Relaxed structures: R-3m PdCoO2(0001) on Pm-3n Nb3Ge(111)

7 cells of PdCoO2(0001) on 1 of Nb3Ge(111), with [41-50] along [10-1]; the film is strained by −2.6% and −2.6% in the plane and +1.3% along its normal. The learned potential PET-MAD placed the film on the substrate, for up to three pairs of terminations. DFT then relaxed up to 6 Å on each side of the interface, with the rest of the substrate held and the rest of the film rigid, and the same atoms of each slab alone.

The interface (14 Co, 8 Ge, 24 Nb, 28 O and 14 Pd atoms), relaxed in r2SCAN+rVV10:
88
Lattice="7.26 0 0 -3.63 6.2873 0 0 0 35.84" pbc="T T F"
Ge 0.006 4.201 6.613
Nb 1.809 0.163 7.215
Nb 6.227 1.488 7.217
Nb 2.86 4.653 7.212
Ge 3.632 2.101 8.057
Nb 0.869 2.566 8.575
Nb -1.846 4.258 8.575
Nb 0.982 5.764 8.575
Ge 0.001 0.001 9.402
Nb 2.712 0.489 10.077
Nb 5.485 2.107 10.076
Nb 2.697 3.7 10.078
Ge 0 4.192 10.821
Nb 0.898 1.593 11.568
Nb -2.702 4.715 11.566
Nb 1.804 6.271 11.566
Ge 3.63 2.096 12.295
Nb -0.931 2.589 13.048
Nb 1.853 4.191 13.044
Nb -0.92 5.798 13.046
Ge -3.629 6.285 13.747
Nb 4.58 0.508 14.542
Nb 1.779 2.065 14.541
Nb 4.534 3.713 14.541
Ge 0.005 4.192 15.184
Nb -0.863 1.588 16.012
Nb 2.689 4.744 16.015
Nb -1.817 6.242 16.012
Ge 3.631 2.096 16.596
Nb 1.056 2.815 17.382
Nb -1.714 3.967 17.384
Nb 0.666 5.791 17.386
Pd 0.005 -0.001 18.143
Pd 4.757 0.987 19.317
Pd 2.119 1.683 19.315
Pd 4.036 3.618 19.318
Pd -0.518 2.669 19.385
Pd 1.588 4.498 19.385
Pd -1.053 5.408 19.386
O 4.679 0.89 21.47
O 2.073 1.788 21.47
O -0.511 2.685 21.488
O 4.154 3.596 21.471
O 1.565 4.491 21.488
O -1.038 5.386 21.489
O -3.624 6.283 21.472
Co 3.121 0.594 22.463
Co 0.523 1.478 22.458
Co 5.189 2.395 22.463
Co 2.595 3.285 22.463
Co 0.005 4.187 22.471
Co -2.6 5.093 22.459
Co 2.092 5.99 22.458
O 1.564 0.294 23.457
O 6.228 1.196 23.456
O 3.635 2.091 23.454
O 1.044 2.989 23.458
O -1.551 3.887 23.458
O 3.115 4.784 23.457
O 0.524 5.685 23.458
Pd 1.562 0.294 25.452
Pd 6.229 1.192 25.452
Pd 3.636 2.09 25.452
Pd 1.043 2.988 25.452
Pd -1.549 3.886 25.452
Pd 3.118 4.785 25.452
Pd 0.525 5.683 25.452
O 1.564 0.291 27.415
O 6.232 1.19 27.415
O 3.639 2.088 27.415
O 1.046 2.986 27.415
O -1.547 3.884 27.415
O 3.12 4.782 27.415
O 0.527 5.681 27.415
Co 4.676 0.89 28.434
Co 2.083 1.788 28.434
Co -0.509 2.686 28.434
Co 4.158 3.585 28.434
Co 1.565 4.483 28.434
Co -1.028 5.381 28.434
Co -3.621 6.279 28.434
O 3.122 0.59 29.331
O 0.529 1.488 29.331
O 5.196 2.387 29.331
O 2.603 3.285 29.331
O 0.01 4.183 29.331
O -2.583 5.081 29.331
O 2.084 5.979 29.331

The strained slab of R-3m PdCoO2(0001) alone (14 Co, 28 O and 14 Pd atoms), relaxed in r2SCAN+rVV10:
56
Lattice="7.26 0 0 -3.63 6.2873 0 0 0 23.04" pbc="T T F"
Pd 4.674 0.893 6.534
Pd 2.081 1.791 6.534
Pd -0.512 2.689 6.534
Pd 4.155 3.587 6.534
Pd 1.562 4.486 6.534
Pd -1.031 5.384 6.534
Pd -3.623 6.282 6.534
O 4.67 0.89 8.611
O 2.077 1.788 8.611
O -0.515 2.686 8.611
O 4.152 3.585 8.611
O 1.559 4.483 8.611
O -1.034 5.381 8.611
O 3.633 6.279 8.611
Co 3.114 0.59 9.599
Co 0.521 1.489 9.599
Co 5.189 2.387 9.599
Co 2.596 3.285 9.599
Co 0.003 4.183 9.599
Co -2.59 5.081 9.599
Co 2.077 5.979 9.599
O 1.559 0.291 10.595
O 6.226 1.189 10.595
O 3.633 2.087 10.595
O 1.04 2.986 10.595
O -1.553 3.884 10.595
O 3.115 4.782 10.595
O 0.522 5.68 10.595
Pd 1.56 0.29 12.6
Pd 6.227 1.188 12.6
Pd 3.634 2.086 12.6
Pd 1.041 2.984 12.6
Pd -1.552 3.882 12.6
Pd 3.115 4.78 12.6
Pd 0.523 5.679 12.6
O 1.562 0.287 14.563
O 6.229 1.186 14.563
O 3.636 2.084 14.563
O 1.044 2.982 14.563
O -1.549 3.88 14.563
O 3.118 4.778 14.563
O 0.525 5.677 14.563
Co 4.674 0.886 15.581
Co 2.081 1.784 15.581
Co -0.512 2.682 15.581
Co 4.155 3.581 15.581
Co 1.563 4.479 15.581
Co -1.03 5.377 15.581
Co -3.623 6.275 15.581
O 3.119 0.586 16.479
O 0.526 1.484 16.479
O 5.194 2.383 16.479
O 2.601 3.281 16.479
O 0.008 4.179 16.479
O -2.585 5.077 16.479
O 2.082 5.975 16.479

The interface (14 Co, 8 Ge, 24 Nb, 28 O and 14 Pd atoms), relaxed in r2SCAN+rVV10:
88
Lattice="7.26 0 0 -3.63 6.2873 0 0 0 35.84" pbc="T T F"
Nb 1.678 0.215 6.754
Nb 6.245 1.351 6.756
Nb 2.976 4.738 6.753
Ge 3.633 2.1 7.478
Nb 0.832 2.572 8.035
Nb -1.826 4.286 8.038
Nb 0.999 5.732 8.031
Ge 0.003 0.002 8.976
Nb 2.741 0.491 9.544
Nb 5.47 2.128 9.543
Nb 2.684 3.675 9.546
Ge 0 4.192 10.339
Nb -2.704 4.7 11.05
Nb 1.793 6.281 11.05
Nb 0.913 1.599 11.052
Ge 3.63 2.096 11.779
Nb -0.924 2.597 12.539
Nb 1.84 4.186 12.539
Nb -0.916 5.785 12.535
Ge -3.628 6.286 13.236
Nb 4.582 0.483 14.029
Nb 1.759 2.078 14.029
Nb 4.555 3.729 14.031
Ge 0.001 4.192 14.711
Nb -0.871 1.64 15.47
Nb 2.645 4.711 15.465
Nb -1.773 6.221 15.468
Ge 3.633 2.095 16.02
Nb 0.995 2.748 16.988
Nb -1.744 4.059 16.983
Nb 0.756 5.77 16.985
Ge -3.629 6.287 17.372
Pd 3.633 2.087 18.466
Pd -0.945 2.919 19.095
Pd 1.573 3.998 19.099
Pd -0.619 5.638 19.099
Pd 5.663 0.349 19.159
Pd 1.115 1.202 19.159
Pd 4.124 4.717 19.156
O 3.638 2.083 21.223
O 5.702 0.294 21.269
O 1.056 1.189 21.268
O -1.033 2.98 21.25
O 1.565 3.876 21.252
O 4.154 4.765 21.267
O -0.509 5.679 21.252
Co 2.611 0.894 22.231
Co 5.181 1.788 22.231
Co 0.525 2.681 22.241
Co 3.121 3.566 22.23
Co -1.548 4.478 22.241
Co 1.045 5.376 22.242
Co -3.622 6.274 22.251
O 4.159 0.586 23.233
O -0.515 1.487 23.234
O 2.08 2.38 23.233
O 4.674 3.283 23.232
O 0.007 4.178 23.231
O 2.6 5.071 23.234
O -2.061 5.977 23.233
Pd 4.156 0.587 25.23
Pd -0.511 1.486 25.23
Pd 2.082 2.384 25.23
Pd 4.675 3.282 25.23
Pd 0.007 4.18 25.23
Pd 2.6 5.078 25.23
Pd -2.067 5.976 25.23
O 4.155 0.591 27.193
O -0.512 1.489 27.193
O 2.081 2.387 27.193
O 4.674 3.285 27.193
O 0.007 4.183 27.193
O 2.599 5.082 27.193
O -2.068 5.98 27.193
Co 5.711 0.292 28.211
Co 1.044 1.19 28.211
Co 3.637 2.088 28.211
Co -1.03 2.986 28.211
Co 1.562 3.884 28.211
Co 4.155 4.783 28.211
Co -0.512 5.681 28.211
O 2.6 0.891 29.109
O 5.193 1.79 29.109
O 0.525 2.688 29.109
O 3.118 3.586 29.109
O -1.549 4.484 29.109
O 1.044 5.382 29.109
O -3.623 6.281 29.109

The interface (14 Co, 8 Ge, 24 Nb, 28 O and 14 Pd atoms), relaxed in r2SCAN+rVV10:
88
Lattice="7.26 0 0 -3.63 6.2873 0 0 0 35.84" pbc="T T F"
Ge 0.006 4.201 6.725
Nb 1.809 0.163 7.327
Nb 6.227 1.488 7.33
Nb 2.86 4.653 7.324
Ge 3.632 2.101 8.169
Nb 0.869 2.566 8.688
Nb -1.846 4.258 8.687
Nb 0.982 5.764 8.687
Ge 0.001 0.001 9.514
Nb 2.712 0.489 10.189
Nb 5.485 2.107 10.189
Nb 2.697 3.7 10.191
Ge 0 4.192 10.934
Nb 0.898 1.593 11.681
Nb -2.702 4.715 11.678
Nb 1.804 6.271 11.678
Ge 3.63 2.096 12.408
Nb -0.913 2.591 13.17
Nb 1.841 4.198 13.159
Nb -0.917 5.783 13.164
Ge -3.629 6.285 13.869
Nb 4.6 0.481 14.64
Nb 1.749 2.062 14.639
Nb 4.545 3.745 14.635
Ge 0.003 4.193 15.332
Nb -1.799 6.24 16.147
Nb -0.871 1.607 16.151
Nb 2.681 4.728 16.162
Ge 3.635 2.097 16.538
Nb 1.102 2.81 17.523
Nb -1.744 3.936 17.521
Nb 0.655 5.833 17.524
O 4.671 0.833 19.148
O 2.024 1.829 19.147
O -0.5 2.715 19.093
O 4.21 3.623 19.148
O 1.536 4.492 19.091
O -1.021 5.366 19.093
O -3.625 6.286 19.161
Co 1.54 0.301 20.156
Co 6.236 1.178 20.157
Co 3.635 2.095 20.151
Co 3.128 4.806 20.157
Co 1.036 3.001 20.253
Co -1.541 3.893 20.253
Co 0.52 5.679 20.253
O 3.107 0.616 21.16
O 0.517 1.488 21.168
O 5.179 2.377 21.16
O 2.618 3.291 21.16
O 0.005 4.191 21.224
O -2.592 5.099 21.168
O 2.09 5.986 21.168
Pd 3.116 0.607 23.175
Pd 0.521 1.494 23.179
Pd 5.184 2.392 23.175
Pd 2.604 3.29 23.175
Pd 0.005 4.192 23.203
Pd -2.589 5.094 23.179
Pd 2.083 5.988 23.179
O 3.115 0.601 25.176
O 0.522 1.5 25.176
O 5.189 2.398 25.176
O 2.597 3.296 25.176
O 0.004 4.194 25.176
O -2.589 5.092 25.176
O 2.078 5.99 25.176
Co 0.003 0.003 26.166
Co 4.671 0.901 26.166
Co 2.078 1.799 26.166
Co -0.515 2.698 26.166
Co 4.152 3.596 26.166
Co 1.559 4.494 26.166
Co -1.034 5.392 26.166
O 1.56 0.301 27.135
O 6.227 1.2 27.135
O 3.634 2.098 27.135
O 1.042 2.996 27.135
O -1.551 3.894 27.135
O 3.116 4.792 27.135
O 0.523 5.69 27.135
Pd 1.574 0.288 29.223
Pd 6.241 1.187 29.223
Pd 3.648 2.085 29.223
Pd 1.055 2.983 29.223
Pd -1.537 3.881 29.223
Pd 3.13 4.779 29.223
Pd 0.537 5.678 29.223

The strained slab of R-3m PdCoO2(0001) alone (14 Co, 28 O and 14 Pd atoms), relaxed in r2SCAN+rVV10:
56
Lattice="7.26 0 0 -3.63 6.2873 0 0 0 23.04" pbc="T T F"
O 4.673 0.893 6.518
O 2.08 1.791 6.518
O -0.513 2.689 6.518
O 4.154 3.587 6.518
O 1.561 4.486 6.518
O -1.032 5.384 6.518
O -3.624 6.282 6.518
Co 1.561 0.294 7.427
Co 6.228 1.192 7.427
Co 3.635 2.091 7.427
Co 1.042 2.989 7.426
Co -1.55 3.887 7.427
Co 3.117 4.785 7.426
Co 0.524 5.683 7.426
O 3.117 0.593 8.448
O 0.524 1.492 8.448
O 5.191 2.39 8.448
O 2.598 3.288 8.448
O 0.006 4.186 8.448
O -2.587 5.084 8.448
O 2.08 5.982 8.448
Pd 3.116 0.593 10.428
Pd 0.523 1.492 10.428
Pd 5.19 2.39 10.428
Pd 2.597 3.288 10.428
Pd 0.005 4.186 10.428
Pd -2.588 5.084 10.428
Pd 2.079 5.983 10.428
O 3.115 0.593 12.433
O 0.523 1.491 12.433
O 5.19 2.389 12.433
O 2.597 3.288 12.433
O 0.004 4.186 12.433
O -2.589 5.084 12.433
O 2.078 5.982 12.433
Co 4.671 0.893 13.423
Co 2.078 1.791 13.423
Co -0.515 2.689 13.423
Co 4.152 3.587 13.423
Co 1.559 4.486 13.423
Co -1.033 5.384 13.423
Co -3.626 6.282 13.423
O 1.56 0.293 14.392
O 6.228 1.191 14.392
O 3.635 2.089 14.392
O 1.042 2.988 14.392
O -1.551 3.886 14.392
O 3.116 4.784 14.392
O 0.523 5.682 14.392
Pd 1.574 0.28 16.48
Pd 6.241 1.178 16.48
Pd 3.649 2.076 16.48
Pd 1.056 2.975 16.48
Pd -1.537 3.873 16.48
Pd 3.13 4.771 16.48
Pd 0.537 5.669 16.48
